Relaxed structures from a DFT study of Ge on Ga's site at the coherent twin boundary on (111) in GaAs (F-43m); a rotation twin

They can include metastable forms, forms that only their symmetry keeps from distorting, and reference structures, such as a clean host or a free molecule. Many lattices were held, and may come from another functional. Learned potentials proposed many of the starting structures, and made any amorphous part.

A periodic cell with the fault and a point defect at one site (120 As, 119 Ga and 1 Ge atoms, charge +1), relaxed in r2SCAN:
240
Lattice="12.0318 -6.9465 0 0 13.8931 0 0 0 32.7749" pbc="T T T"
As 6.02 -3.476 2.437
As 10.03 -3.475 2.448
As 4.019 -0.005 2.429
As 8.025 -0.002 2.436
As 2.005 3.483 2.429
As 6.012 3.471 2.448
As 10.023 3.471 2.436
As 8.017 6.944 2.436
As 12.023 6.941 2.428
As 0 6.952 2.437
As 4.011 6.951 2.437
As 2.006 10.424 2.448
Ga 6.026 -1.163 3.248
Ga 2.006 -1.141 3.225
Ga 0.014 2.307 3.225
Ga 3.997 2.308 3.225
Ga 2.005 5.799 3.248
Ga 10.018 5.784 3.248
Ga 10.032 -1.156 3.255
Ga 8.02 2.311 3.255
Ga 12.029 2.32 3.255
Ga 6.011 5.79 3.255
Ga 4.015 9.266 3.255
Ga 8.023 9.257 3.255
As 8.029 -4.634 5.711
As 12.028 -4.629 5.71
As 6.028 -1.165 5.705
As 10.032 -1.164 5.711
As 4.015 2.317 5.711
As 8.013 2.313 5.712
As 2.005 5.802 5.705
As 6.01 5.782 5.712
As 10.015 5.782 5.706
As 0.003 9.271 5.712
As 4.008 9.27 5.712
As 2.006 12.731 5.711
Ga 8.031 -2.321 6.548
Ge 2.006 1.159 6.537
Ga 10.028 1.158 6.545
Ga 8.013 4.626 6.548
Ga 2.006 8.115 6.549
Ga 6.016 8.104 6.545
Ga 4.042 -2.315 6.559
Ga 6.032 1.131 6.56
Ga 12.002 4.632 6.559
Ga 0.016 4.657 6.559
Ga 3.995 4.657 6.559
Ga 10.012 8.078 6.559
As 4.021 -2.322 9.016
As 8.022 -2.317 9.012
As 2.005 1.157 9.011
As 6.025 1.151 9.017
As 10.026 1.158 9.009
As -0.001 4.642 9.016
As 4.01 4.642 9.017
As 8.02 4.63 9.012
As 12.022 4.625 9.017
As 2.005 8.105 9.012
As 6.015 8.104 9.009
As 10.016 8.098 9.016
Ga 12.003 -4.615 9.826
Ga 6.021 -1.162 9.848
Ga 10.019 -1.153 9.84
Ga 4.038 2.331 9.827
Ga 8.028 2.318 9.84
Ga 12.03 2.307 9.841
Ga 2.004 5.795 9.847
Ga 6.022 5.793 9.84
Ga 10.02 5.785 9.847
Ga 4.011 9.253 9.841
Ga 8.012 9.265 9.84
Ga 2.005 12.702 9.826
As 2.005 -1.151 12.276
As 6.019 -1.16 12.292
As 10.028 -1.157 12.287
As 0.006 2.312 12.275
As 4.004 2.312 12.276
As 8.021 2.314 12.287
As 12.03 2.316 12.288
As 2.005 5.792 12.292
As 6.015 5.79 12.287
As 10.023 5.787 12.292
As 4.012 9.262 12.288
As 8.021 9.26 12.287
Ga 10.027 -3.474 13.101
Ga 4.013 -0.002 13.105
Ga 8.023 0 13.111
Ga 12.03 0.002 13.111
Ga 2.005 3.476 13.105
Ga 6.014 3.473 13.1
Ga 10.025 3.471 13.111
Ga 4.011 6.948 13.111
Ga 8.019 6.946 13.111
Ga 12.029 6.945 13.104
Ga 2.005 10.421 13.101
Ga 6.017 10.417 13.112
As 6.017 -3.474 15.561
As 10.029 -3.475 15.553
As 0.001 0.001 15.555
As 4.01 0.001 15.556
As 8.022 0 15.56
As 2.005 3.472 15.555
As 6.013 3.472 15.553
As 10.026 3.473 15.561
As 0 6.948 15.561
As 4.011 6.947 15.561
As 8.021 6.947 15.56
As 2.006 10.423 15.553
Ga 10.027 -5.789 16.376
Ga 4.011 -2.315 16.377
Ga 8.023 -2.317 16.376
Ga 2.005 1.158 16.377
Ga 6.015 1.158 16.376
Ga 10.026 1.158 16.381
Ga 0 4.631 16.376
Ga 4.01 4.63 16.376
Ga 8.019 4.63 16.376
Ga 2.005 8.107 16.376
Ga 6.016 8.104 16.381
Ga 0 11.578 16.376
As 10.027 -5.789 18.829
As 4.011 -2.315 18.829
As 8.023 -2.316 18.829
As 2.005 1.158 18.829
As 6.016 1.158 18.829
As 10.027 1.158 18.832
As 0 4.631 18.829
As 4.011 4.631 18.829
As 8.02 4.631 18.829
As 2.006 8.106 18.829
As 6.016 8.104 18.832
As 0 11.578 18.829
Ga 8.021 -4.631 19.648
Ga 2.005 -1.158 19.647
Ga 6.016 -1.158 19.646
Ga 10.027 -1.158 19.648
Ga 0 2.315 19.647
Ga 4.01 2.315 19.647
Ga 8.02 2.315 19.648
Ga 2.005 5.789 19.646
Ga 6.015 5.788 19.648
Ga 10.026 5.789 19.646
Ga 0 9.262 19.648
Ga 4.01 9.263 19.648
As 8.022 -4.631 22.1
As 2.006 -1.158 22.1
As 6.017 -1.158 22.099
As 10.027 -1.158 22.1
As 0 2.316 22.1
As 4.011 2.315 22.1
As 8.021 2.316 22.101
As 2.006 5.789 22.099
As 6.016 5.789 22.101
As 10.027 5.789 22.099
As 0 9.262 22.101
As 4.011 9.262 22.101
Ga 6.016 -3.473 22.921
Ga 10.026 -3.473 22.922
Ga 0 0 22.921
Ga 4.011 0 22.922
Ga 8.021 0 22.922
Ga 2.005 3.474 22.922
Ga 6.016 3.473 22.922
Ga 10.026 3.473 22.922
Ga 0 6.946 22.921
Ga 4.01 6.946 22.922
Ga 8.021 6.946 22.922
Ga 2.005 10.42 22.923
As 6.016 -3.473 25.391
As 10.027 -3.473 25.391
As 0 0 25.391
As 4.012 0 25.392
As 8.022 0 25.392
As 2.006 3.474 25.392
As 6.017 3.474 25.391
As 10.027 3.473 25.392
As 0.001 6.946 25.391
As 4.011 6.947 25.392
As 8.022 6.947 25.392
As 2.006 10.42 25.392
Ga 8.022 -4.63 26.208
Ga 2.006 -1.157 26.207
Ga 6.017 -1.158 26.209
Ga 10.027 -1.157 26.208
Ga 0.001 2.316 26.207
Ga 4.012 2.316 26.207
Ga 8.022 2.316 26.208
Ga 2.006 5.79 26.209
Ga 6.017 5.789 26.208
Ga 10.027 5.789 26.209
Ga 0.001 9.262 26.208
Ga 4.012 9.262 26.208
As 8.021 -4.631 28.664
As 2.006 -1.158 28.664
As 6.017 -1.158 28.667
As 10.027 -1.158 28.664
As 0 2.316 28.663
As 4.012 2.316 28.664
As 8.022 2.316 28.665
As 2.006 5.79 28.666
As 6.017 5.789 28.665
As 10.026 5.788 28.667
As 0.001 9.262 28.665
As 4.011 9.262 28.665
Ga 10.027 -5.788 29.476
Ga 4.012 -2.316 29.477
Ga 8.024 -2.316 29.48
Ga 2.006 1.158 29.474
Ga 6.018 1.159 29.477
Ga 10.028 1.158 29.477
Ga 0 4.632 29.476
Ga 4.012 4.631 29.477
Ga 8.02 4.63 29.48
Ga 2.006 8.106 29.48
Ga 6.017 8.105 29.477
Ga 0.001 11.577 29.477
As 10.024 -5.789 31.937
As 4.013 -2.317 31.938
As 8.025 -2.318 31.942
As 2.006 1.158 31.934
As 6.019 1.157 31.938
As 10.027 1.158 31.937
As -0.001 4.633 31.937
As 4.012 4.633 31.937
As 8.018 4.629 31.942
As 2.006 8.108 31.942
As 6.016 8.104 31.937
As -0.001 11.576 31.937
Ga -0.001 0 32.739
Ga 4.013 -0.001 32.74
Ga 2.006 3.475 32.74
Ga 6.019 -3.475 32.75
Ga 10.032 -3.476 32.755
Ga 8.025 -0.001 32.751
Ga 6.012 3.471 32.755
Ga 10.025 3.472 32.751
Ga 0.001 6.949 32.75
Ga 4.011 6.949 32.751
Ga 8.02 6.945 32.75
Ga 2.006 10.425 32.756

A periodic cell with the fault and a point defect at one site (120 As, 119 Ga and 1 Ge atoms, charge +1), relaxed in r2SCAN:
240
Lattice="12.0318 -6.9465 0 0 13.8931 0 0 0 32.7749" pbc="T T T"
As 6.017 -3.472 2.438
As 10.028 -3.474 2.439
As 0 0 2.437
As 4.011 -0.003 2.433
As 8.023 0 2.436
As 2.003 3.476 2.433
As 6.02 3.476 2.433
As 10.026 3.473 2.439
As 0.001 6.947 2.439
As 4.011 6.948 2.437
As 8.02 6.947 2.439
As 2.005 10.422 2.439
Ga 2.005 -1.155 3.25
Ga 6.018 -1.156 3.249
Ga 10.028 -1.158 3.249
Ga 0.002 2.314 3.249
Ga 4.012 2.316 3.225
Ga 8.021 2.314 3.249
Ga 2.008 5.79 3.249
Ga 6.014 5.79 3.249
Ga 10.026 5.789 3.25
Ga 4.012 9.264 3.25
Ga 8.022 -4.63 3.252
Ga 0.001 9.263 3.252
As 8.021 -4.631 5.712
As 2.006 -1.158 5.713
As 6.016 -1.159 5.713
As 10.026 -1.157 5.709
As 0 2.317 5.713
As 4.011 2.316 5.69
As 8.022 2.317 5.713
As 2.004 5.79 5.712
As 6.017 5.79 5.713
As 10.027 5.79 5.709
As 0 9.263 5.712
As 4.01 9.262 5.709
Ga 10.027 -5.79 6.531
Ga 8.023 -2.316 6.531
Ga 12.03 -2.313 6.528
Ga 2.015 1.164 6.505
Ga 6.008 1.163 6.505
Ga 10.028 1.157 6.531
Ga 4.011 4.622 6.505
Ga 8.024 4.633 6.528
Ga 2.006 8.107 6.531
Ga 6.015 8.107 6.531
Ga -0.001 11.579 6.532
Ga 4.011 11.576 6.528
As 10.036 -5.786 9.003
As 8.015 -2.309 9.003
As 12.019 -2.308 9
As 2.005 1.158 9.006
As 6.017 1.157 9.006
As 10.017 1.16 9.003
As 4.01 4.632 9.006
As 8.034 4.639 9
As 2.007 8.096 9.003
As 6.013 8.095 9.003
As 0.006 11.585 9.003
As 4.011 11.563 9
Ga 8.02 -4.632 9.832
Ga 12.017 -4.604 9.848
Ga 6 -1.184 9.848
Ga 10.015 -1.151 9.838
Ge 4.011 2.315 9.832
Ga 8.035 2.343 9.848
Ga 12.031 2.316 9.833
Ga 1.974 5.788 9.848
Ga 6.046 5.787 9.848
Ga 10.037 5.795 9.838
Ga 4.01 9.249 9.838
Ga 2.021 12.709 9.848
As 8.022 -4.632 12.283
As 12.023 -4.634 12.291
As 6.024 -1.165 12.291
As 10.026 -1.158 12.286
As 4.011 2.315 12.288
As 8.031 2.312 12.291
As 2.003 5.799 12.291
As 6.018 5.799 12.291
As 10.027 5.789 12.287
As 0 9.262 12.283
As 4.011 9.261 12.286
As 1.998 12.729 12.291
Ga 10.018 -3.47 13.113
Ga 4.011 -0.034 13.101
Ga 8.026 -0.003 13.115
Ga 12.024 0.006 13.114
Ga 1.977 3.489 13.101
Ga 6.045 3.49 13.101
Ga 10.035 3.477 13.113
Ga 12.027 6.944 13.116
Ga 4.01 6.952 13.115
Ga 8.029 6.951 13.114
Ga 2.004 10.41 13.113
Ga 6.017 10.41 13.113
As 6.017 -3.474 15.562
As 10.026 -3.475 15.561
As 4.011 0.007 15.552
As 8.023 -0.002 15.563
As 2.012 3.469 15.552
As 6.009 3.468 15.552
As 10.027 3.472 15.562
As 0.001 6.947 15.562
As 4.01 6.948 15.563
As 8.021 6.947 15.562
As 12.03 6.945 15.564
As 2.004 10.419 15.562
Ga 4.011 -2.315 16.376
Ga 8.022 -2.317 16.384
Ga 2.003 1.156 16.381
Ga 6.018 1.155 16.38
Ga 10.027 1.157 16.384
Ga 0.001 4.63 16.376
Ga 4.01 4.633 16.381
Ga 8.02 4.629 16.375
Ga 2.005 8.105 16.385
Ga 6.016 8.104 16.384
Ga 10.025 8.104 16.385
Ga -0.001 11.576 16.384
As 10.026 -5.79 18.834
As 4.011 -2.314 18.828
As 8.021 -2.317 18.834
As 2.006 1.157 18.831
As 6.015 1.157 18.831
As 10.027 1.157 18.834
As 0.002 4.629 18.828
As 4.01 4.629 18.831
As 8.019 4.629 18.827
As 2.005 8.103 18.834
As 6.016 8.103 18.834
As 0 11.576 18.834
Ga 10.028 -1.16 19.65
Ga 10.024 5.787 19.65
Ga 4.011 9.263 19.65
Ga 2.005 -1.159 19.651
Ga 6.015 -1.159 19.651
Ga 0 2.314 19.651
Ga 4.01 2.314 19.651
Ga 8.02 2.314 19.651
Ga 2.005 5.787 19.651
Ga 6.015 5.787 19.651
Ga 0 9.261 19.653
Ga 8.021 9.261 19.653
As 2.005 -1.159 22.102
As 6.015 -1.159 22.101
As 10.027 -1.159 22.101
As 0 2.315 22.102
As 4.01 2.314 22.102
As 8.02 2.315 22.101
As 2.005 5.787 22.102
As 6.015 5.787 22.102
As 10.025 5.787 22.101
As 0 9.261 22.103
As 4.01 9.262 22.101
As 8.021 9.261 22.103
Ga 10.026 -3.475 22.926
Ga 4.01 -0.001 22.926
Ga 8.021 -0.001 22.924
Ga 2.004 3.472 22.926
Ga 6.015 3.472 22.925
Ga 10.025 3.472 22.926
Ga -0.001 6.945 22.925
Ga 4.01 6.946 22.925
Ga 8.02 6.945 22.926
Ga 12.03 6.945 22.924
Ga 2.004 10.419 22.926
Ga 6.015 10.419 22.925
As 6.016 -3.474 25.393
As 10.026 -3.474 25.393
As 0 0 25.392
As 4.01 -0.001 25.393
As 8.021 0 25.392
As 2.005 3.473 25.393
As 6.016 3.473 25.393
As 10.027 3.473 25.393
As 0 6.946 25.393
As 4.01 6.946 25.392
As 8.021 6.946 25.393
As 2.005 10.419 25.393
Ga 8.021 -4.631 26.211
Ga 2.005 -1.158 26.211
Ga 6.017 -1.158 26.211
Ga 10.027 -1.158 26.211
Ga 0 2.315 26.211
Ga 4.011 2.315 26.211
Ga 8.022 2.315 26.211
Ga 2.005 5.789 26.211
Ga 6.016 5.788 26.211
Ga 10.027 5.789 26.211
Ga 0 9.262 26.211
Ga 4.011 9.261 26.211
As 8.021 -4.631 28.666
As 2.005 -1.158 28.666
As 6.016 -1.158 28.665
As 10.026 -1.157 28.666
As 0 2.316 28.666
As 4.01 2.315 28.665
As 8.021 2.316 28.665
As 2.005 5.789 28.666
As 6.016 5.789 28.666
As 10.027 5.789 28.666
As 0 9.262 28.666
As 4.011 9.261 28.666
Ga 10.027 -5.789 29.481
Ga 4.011 -2.316 29.479
Ga 8.021 -2.316 29.48
Ga 2.005 1.158 29.479
Ga 6.016 1.158 29.479
Ga 10.027 1.158 29.48
Ga 0 4.632 29.479
Ga 4.011 4.631 29.479
Ga 8.022 4.631 29.479
Ga 2.005 8.105 29.481
Ga 6.016 8.105 29.48
Ga 0 11.578 29.481
As 10.026 -5.789 31.939
As 4.011 -2.316 31.937
As 8.022 -2.315 31.939
As 2.005 1.158 31.938
As 6.016 1.158 31.937
As 10.027 1.158 31.939
As -0.001 4.632 31.938
As 4.011 4.632 31.937
As 8.022 4.632 31.938
As 2.006 8.106 31.939
As 6.016 8.105 31.939
As 0 11.578 31.94
Ga 4.011 -0.001 32.748
Ga 2.005 3.474 32.748
Ga 6.017 3.474 32.747
Ga 6.017 -3.472 32.752
Ga 10.028 -3.473 32.753
Ga 0 0.001 32.751
Ga 8.022 0 32.751
Ga 10.027 3.473 32.753
Ga 0.001 6.947 32.752
Ga 4.011 6.947 32.751
Ga 8.021 6.947 32.753
Ga 2.006 10.421 32.753

A periodic cell with the fault and a point defect at one site (120 As, 119 Ga and 1 Ge atoms, charge +1), relaxed in r2SCAN:
240
Lattice="12.0318 -6.9465 0 0 13.8931 0 0 0 32.7749" pbc="T T T"
As 6.018 -3.463 2.439
As 10.038 -3.475 2.439
As 4.014 -0.002 2.441
As 8.037 -0.005 2.435
As 2.005 3.477 2.44
As 6.021 3.476 2.44
As 10.022 3.472 2.439
As 0.01 6.942 2.439
As 8.018 6.942 2.439
As 12.023 6.941 2.435
As 4.014 6.962 2.435
As 2.01 10.429 2.439
Ga 12.02 -4.656 3.281
Ga 8.025 -4.63 3.268
Ga 6.05 -1.156 3.28
Ga 10.041 -1.162 3.269
Ge 4.012 2.316 3.266
Ga 8.04 2.291 3.281
Ga 2.024 5.817 3.281
Ga 6.004 5.816 3.281
Ga 10.02 5.784 3.269
Ga 0.004 9.263 3.268
Ga 4.014 9.276 3.269
Ga 1.978 12.737 3.281
As 8.025 -4.63 5.718
As 12.026 -4.628 5.723
As 6.022 -1.168 5.723
As 10.031 -1.158 5.718
As 4.015 2.316 5.723
As 8.035 2.318 5.723
As 2.001 5.797 5.723
As 6.027 5.797 5.723
As 10.029 5.789 5.718
As 0.004 9.263 5.718
As 4.014 9.264 5.718
As 2.006 12.726 5.723
Ga 1.98 1.141 6.539
Ga 6.05 1.141 6.54
Ga 4.014 4.667 6.54
Ga 8.034 -2.32 6.552
Ga 10.039 1.154 6.552
Ga -0.001 4.635 6.553
Ga 8.029 4.634 6.553
Ga 12.027 4.627 6.552
Ga 2.009 8.115 6.552
Ga 6.02 8.115 6.552
Ga 10.022 8.1 6.552
Ga 4.015 11.573 6.553
As 10.028 -5.79 9.013
As 4.013 -2.317 9.013
As 8.025 -2.316 9.013
As 2.012 1.16 9.003
As 6.014 1.16 9.003
As 10.03 1.156 9.013
As 0.002 4.631 9.013
As 4.013 4.626 9.003
As 8.024 4.631 9.012
As 2.008 8.105 9.013
As 6.018 8.105 9.013
As 0.001 11.577 9.013
Ga 8.023 -4.632 9.837
Ga 2.008 -1.159 9.831
Ga 6.018 -1.159 9.831
Ga 10.028 -1.158 9.837
Ga 0.002 2.315 9.831
Ga 4.013 2.315 9.835
Ga 8.024 2.315 9.831
Ga 2.007 5.788 9.831
Ga 6.019 5.789 9.831
Ga 10.029 5.788 9.837
Ga 0.002 9.261 9.837
Ga 4.013 9.261 9.837
As 8.022 -4.632 12.285
As 2.006 -1.157 12.281
As 6.017 -1.157 12.281
As 10.028 -1.159 12.285
As 0.002 2.313 12.281
As 4.011 2.314 12.282
As 8.021 2.313 12.28
As 2.008 5.787 12.281
As 6.015 5.787 12.281
As 10.027 5.787 12.285
As 0.001 9.261 12.285
As 4.011 9.261 12.285
Ga 6.017 -3.473 13.101
Ga 10.028 -3.475 13.102
Ga 4.011 -0.002 13.102
Ga 8.022 -0.001 13.103
Ga 2.005 3.472 13.102
Ga 6.017 3.472 13.1
Ga 10.026 3.471 13.102
Ga 0.002 6.945 13.101
Ga 4.011 6.946 13.103
Ga 8.02 6.945 13.102
Ga 2.006 10.42 13.102
Ga 0 13.892 13.102
As 6.015 -3.474 15.554
As 10.026 -3.475 15.555
As 4.009 -0.001 15.554
As 8.02 -0.001 15.555
As 2.004 3.472 15.554
As 6.015 3.472 15.553
As 10.024 3.471 15.554
As 0 6.945 15.554
As 4.009 6.945 15.555
As 8.019 6.945 15.554
As 2.004 10.42 15.555
As -0.001 13.892 15.554
Ga 8.02 -2.317 16.372
Ga 2.004 1.156 16.372
Ga 6.014 1.157 16.372
Ga 10.026 1.156 16.372
Ga -0.001 4.629 16.373
Ga 4.009 4.629 16.372
Ga 8.019 4.629 16.373
Ga 12.03 4.63 16.372
Ga 2.004 8.103 16.372
Ga 6.014 8.103 16.372
Ga 10.025 8.102 16.372
Ga 4.009 11.577 16.373
As 8.019 -2.317 18.827
As 12.029 -2.317 18.828
As 2.003 1.156 18.827
As 6.013 1.156 18.827
As 10.024 1.156 18.827
As 4.008 4.63 18.827
As 8.018 4.63 18.827
As 12.029 4.629 18.827
As 2.002 8.103 18.827
As 6.013 8.103 18.827
As 10.023 8.103 18.827
As 4.008 11.577 18.827
Ga 12.028 -4.633 19.643
Ga 6.013 -1.159 19.643
Ga 10.024 -1.159 19.643
Ga 4.008 2.314 19.643
Ga 8.018 2.314 19.643
Ga 12.029 2.314 19.643
Ga 2.002 5.788 19.643
Ga 6.012 5.787 19.643
Ga 10.023 5.787 19.643
Ga 4.008 9.261 19.643
Ga 8.018 9.261 19.643
Ga 2.001 12.734 19.643
As 12.028 -4.632 22.098
As 6.013 -1.158 22.098
As 10.023 -1.159 22.098
As 4.007 2.315 22.098
As 8.018 2.314 22.098
As 12.028 2.315 22.098
As 2.002 5.788 22.098
As 6.012 5.788 22.098
As 10.023 5.788 22.098
As 4.007 9.261 22.098
As 8.018 9.261 22.098
As 2.001 12.735 22.098
Ga 10.023 -3.474 22.918
Ga 4.007 -0.001 22.918
Ga 8.018 -0.001 22.92
Ga 12.028 -0.001 22.917
Ga 2.001 3.472 22.918
Ga 6.012 3.472 22.917
Ga 10.023 3.472 22.918
Ga 4.007 6.946 22.92
Ga 8.017 6.945 22.918
Ga 12.027 6.945 22.919
Ga 2.002 10.419 22.918
Ga 6.012 10.419 22.917
As 6.014 -3.473 25.389
As 10.024 -3.473 25.39
As 4.008 0 25.39
As 8.02 0 25.392
As 12.029 0.001 25.39
As 2.003 3.474 25.39
As 6.014 3.474 25.389
As 10.025 3.474 25.39
As 4.008 6.948 25.393
As 8.019 6.947 25.39
As 12.028 6.946 25.392
As 2.003 10.42 25.39
Ga 8.019 -4.63 26.205
Ga 12.029 -4.63 26.205
Ga 2.003 -1.158 26.204
Ga 6.014 -1.158 26.205
Ga 10.027 -1.158 26.208
Ga 4.009 2.316 26.202
Ga 8.02 2.317 26.204
Ga 12.03 2.316 26.205
Ga 2.003 5.79 26.205
Ga 6.015 5.79 26.204
Ga 10.023 5.788 26.208
Ga 4.009 9.265 26.208
As 8.021 -4.63 28.663
As 12.029 -4.63 28.664
As 6.017 -1.158 28.664
As 10.029 -1.159 28.668
As 4.01 2.317 28.661
As 8.023 2.316 28.663
As 2.004 5.792 28.664
As 6.016 5.792 28.663
As 10.022 5.788 28.668
As 0 9.263 28.663
As 4.01 9.267 28.668
As 2.003 12.735 28.663
Ga 4.01 -2.309 29.481
Ga 8.023 -2.315 29.477
Ga 2.003 1.158 29.466
Ga 6.017 1.159 29.465
Ga 10.029 1.158 29.477
Ga 0.004 4.63 29.481
Ga 4.011 4.634 29.465
Ga 8.016 4.63 29.481
Ga 12.029 4.631 29.477
Ga 2.005 8.108 29.477
Ga 6.016 8.108 29.477
Ga 10.024 8.104 29.477
As 4.012 -2.309 31.949
As 8.027 -2.316 31.938
As 1.999 1.155 31.93
As 6.027 1.154 31.93
As 10.033 1.157 31.938
As 0.006 4.63 31.949
As 4.012 4.643 31.93
As 8.019 4.63 31.949
As 12.029 4.63 31.938
As 2.007 8.111 31.938
As 6.018 8.111 31.938
As 10.024 8.104 31.938
Ga 4.013 0.019 32.728
Ga 2.022 3.467 32.728
Ga 6.004 3.466 32.727
Ga 6.021 -3.468 32.755
Ga 10.03 -3.477 32.756
Ga 8.032 -0.003 32.751
Ga 10.027 3.47 32.756
Ga 0.007 6.949 32.756
Ga 8.018 6.95 32.756
Ga 12.025 6.943 32.751
Ga 4.013 6.959 32.751
Ga 2.004 10.426 32.756
